Relaxed crystal structures

Cu2AlS3 (Cc), relaxed in r2SCAN:
{"group": "Cc", "cell": {"a": 6.46, "b": 11.163, "c": 6.399, "beta": 109.7}, "sites": [["Cu", "4a", 0, 0.083, 0], ["Cu", "4a", 0.0138, 0.249, 0.502], ["Al", "4a", 0.0166, 0.4147, 0.0103], ["S", "4a", 0.385, 0.0814, 0.1309], ["S", "4a", 0.3864, 0.2499, 0.6276], ["S", "4a", 0.386, 0.4155, 0.127]]}
